Relaxed structures: P4/nmm SnO(001) on P21/m Bi2In4S9(001)

3 cells of SnO(001) on 1 of Bi2In4S9(001), with [100] along [010]; the film is strained by +3.4% and −2.3% in the plane and +0.4% along its normal. The learned potential PET-MAD placed the film on the substrate, for up to three pairs of terminations. DFT then relaxed up to 6 Å on each side of the interface, with the rest of the substrate held and the rest of the film rigid, and the same atoms of each slab alone.

The interface (8 Bi, 16 In, 30 O, 36 S and 30 Sn atoms), relaxed in r2SCAN+rVV10:
120
Lattice="3.9248 0 0 0 11.127 0 0 0 69.12" pbc="T T F"
S 2.934 2.212 7.021
S 0.987 8.761 7.536
In 0.974 3.622 7.903
S 2.939 5.414 8.319
Bi 0.988 0.069 8.436
In 2.947 7.975 9.137
S 2.95 10.498 10.095
S 0.979 2.996 10.38
S 0.984 7.207 10.685
In 2.941 4.548 10.764
Bi 0.981 10.96 12.81
S 2.944 5.205 13.141
S 2.944 1.674 13.156
In 0.981 6.854 13.183
S 2.944 8.853 13.533
S 0.981 10.969 15.399
In 2.944 1.841 15.748
S 0.981 3.49 15.791
S 0.981 7.021 15.776
Bi 2.944 8.863 16.121
In 0.981 4.766 17.875
S 2.944 0.719 17.994
S 2.944 6.057 18.664
S 0.981 9.226 19.517
In 0.981 0.733 19.601
S 0.981 3.285 19.989
In 2.944 4.758 21.013
Bi 2.944 8.914 21.318
S 2.944 0.433 21.494
S 0.981 6.323 21.835
S 2.944 3.588 23.294
S 0.981 9.478 23.636
Bi 0.981 0.997 23.811
In 0.981 5.153 24.117
S 2.944 6.626 25.141
In 2.944 9.178 25.529
S 2.944 0.685 25.612
S 0.981 3.854 26.466
S 0.981 9.192 27.135
In 2.944 5.145 27.255
Bi 0.981 1.049 29.009
S 2.944 6.421 29.339
S 2.944 2.89 29.354
In 0.981 8.07 29.381
S 2.944 10.069 29.731
S 0.981 1.058 31.597
In 2.944 3.057 31.947
S 0.981 4.706 31.989
S 0.981 8.237 31.974
Bi 2.944 10.078 32.32
In 1.029 5.321 34.399
S 2.897 2.76 34.469
S 2.985 6.847 34.882
S 0.955 10.512 34.882
In 0.898 1.831 35.935
Bi 2.863 9.639 36.511
S 0.992 4.418 36.882
In 2.986 6.119 37.403
S 2.803 0.968 37.494
S 1.074 7.843 37.99
Sn 3.199 9.831 40.239
Sn 3.211 2.521 40.361
Sn 3.185 6.046 40.423
O 3.201 0.598 41.45
O 1.222 6.093 41.413
O 3.189 7.924 41.45
O 1.232 9.828 41.376
O 1.246 2.48 41.497
O 3.195 4.338 41.715
Sn 1.239 0.565 42.564
Sn 1.228 7.999 42.558
Sn 1.234 4.281 42.737
Sn 3.196 2.427 45.131
Sn 3.196 6.136 45.131
Sn 3.196 9.845 45.131
O 1.234 2.428 46.231
O 1.234 6.137 46.231
O 1.234 9.846 46.231
O 3.196 0.573 46.325
O 3.196 4.282 46.325
O 3.196 7.991 46.325
Sn 1.234 0.574 47.424
Sn 1.234 4.282 47.424
Sn 1.234 7.992 47.424
Sn 3.196 2.427 49.922
Sn 3.196 6.136 49.922
Sn 3.196 9.845 49.922
O 1.234 2.428 51.022
O 1.234 6.137 51.022
O 1.234 9.846 51.022
O 3.196 0.573 51.116
O 3.196 4.282 51.116
O 3.196 7.991 51.116
Sn 1.234 0.574 52.215
Sn 1.234 4.282 52.215
Sn 1.234 7.992 52.215
Sn 3.196 2.427 54.713
Sn 3.196 6.136 54.713
Sn 3.196 9.845 54.713
O 1.234 2.428 55.813
O 1.234 6.137 55.813
O 1.234 9.846 55.813
O 3.196 0.573 55.907
O 3.196 4.282 55.907
O 3.196 7.991 55.907
Sn 1.234 0.574 57.006
Sn 1.234 4.282 57.006
Sn 1.234 7.992 57.006
Sn 3.191 2.43 59.632
Sn 3.191 6.139 59.632
Sn 3.191 9.848 59.632
O 1.227 2.433 60.728
O 1.227 6.142 60.728
O 1.227 9.851 60.728
O 3.191 0.576 60.831
O 3.191 4.285 60.831
O 3.191 7.994 60.831
Sn 1.229 0.578 61.934
Sn 1.229 4.287 61.934
Sn 1.229 7.996 61.934

The strained slab of P4/nmm SnO(001) alone (30 O and 30 Sn atoms), relaxed in r2SCAN+rVV10:
60
Lattice="3.9248 0 0 0 11.127 0 0 0 35.84" pbc="T T F"
Sn 3.205 2.424 7.114
Sn 3.205 6.133 7.115
Sn 3.206 9.842 7.116
O 1.243 2.424 8.214
O 1.243 6.133 8.215
O 1.244 9.842 8.215
O 3.205 0.57 8.318
O 3.205 4.278 8.318
O 3.205 7.987 8.318
Sn 1.243 0.569 9.413
Sn 1.243 4.279 9.413
Sn 1.243 7.987 9.414
Sn 3.209 2.422 12.003
Sn 3.209 6.131 12.003
Sn 3.209 9.84 12.003
O 1.247 2.422 13.103
O 1.247 6.131 13.103
O 1.247 9.84 13.103
O 3.21 0.567 13.196
O 3.21 4.276 13.196
O 3.21 7.985 13.196
Sn 1.247 0.568 14.296
Sn 1.247 4.277 14.296
Sn 1.247 7.986 14.296
Sn 3.209 2.422 16.794
Sn 3.209 6.131 16.794
Sn 3.209 9.84 16.794
O 1.247 2.422 17.894
O 1.247 6.131 17.894
O 1.247 9.84 17.894
O 3.21 0.567 17.988
O 3.21 4.276 17.988
O 3.21 7.985 17.988
Sn 1.247 0.568 19.087
Sn 1.247 4.277 19.087
Sn 1.247 7.986 19.087
Sn 3.209 2.422 21.585
Sn 3.209 6.131 21.585
Sn 3.209 9.84 21.585
O 1.247 2.422 22.685
O 1.247 6.131 22.685
O 1.247 9.84 22.685
O 3.21 0.567 22.779
O 3.21 4.276 22.779
O 3.21 7.985 22.779
Sn 1.247 0.568 23.878
Sn 1.247 4.277 23.878
Sn 1.247 7.986 23.878
Sn 3.204 2.425 26.504
Sn 3.204 6.134 26.504
Sn 3.204 9.843 26.504
O 1.24 2.428 27.599
O 1.24 6.136 27.599
O 1.24 9.845 27.599
O 3.204 0.57 27.703
O 3.204 4.279 27.703
O 3.204 7.988 27.703
Sn 1.243 0.572 28.805
Sn 1.243 4.281 28.805
Sn 1.243 7.99 28.805

The interface (8 Bi, 16 In, 30 O, 36 S and 30 Sn atoms), relaxed in r2SCAN+rVV10:
120
Lattice="3.9248 0 0 0 11.127 0 0 0 69.12" pbc="T T F"
S 2.253 0.038 6.814
S 3.44 3.932 7.237
In 1.527 2.415 7.261
In 0.333 10.594 8.463
S 0.827 8.088 8.573
S 0.979 1.736 9.606
In 3.086 3.481 10.082
Bi 2.799 7.756 10.416
S 2.897 10.298 10.648
S 1.104 5.033 10.773
S 2.944 2.372 12.389
S 0.981 8.262 12.731
Bi 0.981 10.908 12.907
In 0.981 3.938 13.212
S 2.944 5.41 14.236
In 2.944 7.962 14.624
S 2.944 10.596 14.708
S 0.981 2.639 15.561
S 0.981 7.976 16.231
In 2.944 3.929 16.35
Bi 0.981 10.96 18.104
S 2.944 1.674 18.449
S 2.944 5.205 18.434
In 0.981 6.854 18.477
S 2.944 8.853 18.826
S 0.981 10.969 20.692
In 2.944 1.841 21.042
S 0.981 3.49 21.084
S 0.981 7.021 21.069
Bi 2.944 8.863 21.415
In 0.981 4.766 23.169
S 2.944 0.719 23.288
S 2.944 6.057 23.958
S 0.981 9.226 24.811
In 0.981 0.733 24.895
S 0.981 3.285 25.282
In 2.944 4.758 26.306
Bi 2.944 8.914 26.612
S 2.944 0.433 26.787
S 0.981 6.323 27.129
S 2.944 3.588 28.588
S 0.981 9.478 28.93
Bi 0.981 0.997 29.105
In 0.981 5.153 29.41
S 2.944 6.626 30.435
In 2.944 9.178 30.822
S 2.944 0.685 30.906
S 0.981 3.854 31.759
S 0.981 9.192 32.429
In 2.944 5.145 32.548
Bi 1.01 1.13 34.362
S 2.938 3.028 34.633
S 2.937 6.448 34.644
In 0.977 8.09 34.675
S 2.971 10.206 34.851
S 1.08 1.197 36.99
In 2.417 3.472 37.077
S 1.032 8.305 37.235
Bi 2.908 10.17 37.436
S 0.442 4.589 38.046
Sn 2.351 6.147 40.449
Sn 2.355 2.344 40.507
Sn 2.328 9.809 40.733
O 0.391 2.358 41.608
O 2.352 4.232 41.608
O 0.391 6.134 41.618
O 0.377 9.824 41.743
O 2.345 0.527 41.845
O 2.344 7.996 41.844
Sn 0.391 4.259 42.733
Sn 0.383 0.589 42.91
Sn 0.381 7.902 42.9
Sn 2.345 2.396 45.353
Sn 2.345 6.105 45.353
Sn 2.345 9.814 45.353
O 2.345 0.541 46.546
O 0.383 2.396 46.453
O 2.345 4.25 46.546
O 0.383 6.105 46.453
O 2.345 7.959 46.546
O 0.383 9.814 46.453
Sn 0.383 0.542 47.646
Sn 0.383 4.251 47.646
Sn 0.383 7.96 47.646
Sn 2.345 2.396 50.144
Sn 2.345 6.105 50.144
Sn 2.345 9.814 50.144
O 0.383 2.396 51.244
O 0.383 6.105 51.244
O 0.383 9.814 51.244
O 2.345 0.541 51.338
O 2.345 4.25 51.338
O 2.345 7.959 51.338
Sn 0.383 0.542 52.437
Sn 0.383 4.251 52.437
Sn 0.383 7.96 52.437
Sn 2.345 2.396 54.935
Sn 2.345 6.105 54.935
Sn 2.345 9.814 54.935
O 0.383 2.396 56.035
O 0.383 6.105 56.035
O 0.383 9.814 56.035
O 2.345 0.541 56.129
O 2.345 4.25 56.129
O 2.345 7.959 56.129
Sn 0.383 0.542 57.228
Sn 0.383 4.251 57.228
Sn 0.383 7.96 57.228
Sn 2.34 2.399 59.854
Sn 2.34 6.108 59.854
Sn 2.34 9.817 59.854
O 0.376 2.401 60.949
O 0.376 6.111 60.949
O 0.376 9.819 60.949
O 2.34 0.544 61.053
O 2.34 4.253 61.053
O 2.34 7.962 61.053
Sn 0.378 0.546 62.156
Sn 0.378 4.255 62.156
Sn 0.378 7.964 62.156

The interface (8 Bi, 16 In, 30 O, 36 S and 30 Sn atoms), relaxed in r2SCAN+rVV10:
120
Lattice="3.9248 0 0 0 11.127 0 0 0 76.8" pbc="T T F"
Bi 0.971 10.991 7.704
S 2.934 1.51 8.066
S 0.973 10.216 10.069
In 2.935 0.742 10.97
S 0.974 2.454 10.992
S 2.941 10.638 13.129
In 0.979 3.542 13.162
S 2.941 4.879 13.827
S 0.98 8.017 14.743
In 0.979 10.613 14.756
S 0.981 2.07 15.19
In 2.944 3.542 16.214
Bi 2.944 7.698 16.52
S 2.944 10.344 16.695
S 0.981 5.108 17.037
S 2.944 2.372 18.495
S 0.981 8.262 18.838
Bi 0.981 10.908 19.013
In 0.981 3.938 19.318
S 2.944 5.41 20.342
In 2.944 7.962 20.73
S 2.944 10.596 20.814
S 0.981 2.639 21.667
S 0.981 7.976 22.337
In 2.944 3.929 22.456
Bi 0.981 10.96 24.21
S 2.944 5.205 24.541
S 2.944 1.674 24.555
In 0.981 6.854 24.583
S 2.944 8.853 24.933
S 0.981 10.969 26.798
In 2.944 1.841 27.148
S 0.981 3.49 27.19
S 0.981 7.021 27.176
Bi 2.944 8.863 27.521
In 0.981 4.766 29.275
S 2.944 0.719 29.394
S 2.944 6.057 30.064
S 0.981 9.226 30.917
In 0.981 0.733 31.001
S 0.981 3.285 31.388
In 2.944 4.758 32.413
Bi 2.944 8.914 32.718
S 2.944 0.433 32.893
S 0.981 6.323 33.235
S 2.944 3.588 34.694
S 0.981 9.478 35.036
Bi 0.981 0.997 35.211
In 0.981 5.153 35.517
S 2.942 6.692 36.479
S 2.942 0.711 36.989
In 2.938 9.252 36.97
S 0.978 3.879 37.909
In 2.941 5.244 38.521
S 0.974 9.227 38.608
S 2.934 6.272 40.724
In 0.969 7.982 40.742
S 2.923 9.627 41.662
S 0.965 7.155 43.653
Bi 2.929 8.823 44.016
Sn 2.176 3.751 47.349
Sn 2.168 0.026 47.387
Sn 2.184 7.454 47.419
O 0.208 0.031 48.465
O 0.214 3.743 48.46
O 0.221 7.456 48.51
O 2.174 1.883 48.558
O 2.178 5.594 48.582
O 2.176 9.32 48.609
Sn 0.21 1.895 49.653
Sn 0.217 5.58 49.677
Sn 0.215 9.319 49.694
Sn 2.175 0.035 52.165
Sn 2.175 3.744 52.165
Sn 2.175 7.453 52.165
O 0.213 0.035 53.265
O 0.213 3.744 53.265
O 0.213 7.453 53.265
O 2.176 1.889 53.359
O 2.176 5.598 53.359
O 2.176 9.307 53.359
Sn 0.213 1.89 54.458
Sn 0.213 5.599 54.458
Sn 0.213 9.308 54.458
Sn 2.175 0.035 56.956
Sn 2.175 3.744 56.956
Sn 2.175 7.453 56.956
O 0.213 0.035 58.056
O 2.176 1.889 58.15
O 0.213 3.744 58.056
O 2.176 5.598 58.15
O 0.213 7.453 58.056
O 2.176 9.307 58.15
Sn 0.213 1.89 59.249
Sn 0.213 5.599 59.249
Sn 0.213 9.308 59.249
Sn 2.175 0.035 61.747
Sn 2.175 3.744 61.747
Sn 2.175 7.453 61.747
O 0.213 0.035 62.847
O 0.213 3.744 62.847
O 0.213 7.453 62.847
O 2.176 1.889 62.941
O 2.176 5.598 62.941
O 2.176 9.307 62.941
Sn 0.213 1.89 64.04
Sn 0.213 5.599 64.04
Sn 0.213 9.308 64.04
Sn 2.17 0.038 66.666
Sn 2.17 3.747 66.666
Sn 2.17 7.456 66.666
O 0.206 0.041 67.761
O 0.206 3.75 67.761
O 0.206 7.459 67.761
O 2.17 1.892 67.865
O 2.17 5.601 67.865
O 2.17 9.31 67.865
Sn 0.208 1.895 68.968
Sn 0.208 5.604 68.968
Sn 0.208 9.312 68.968
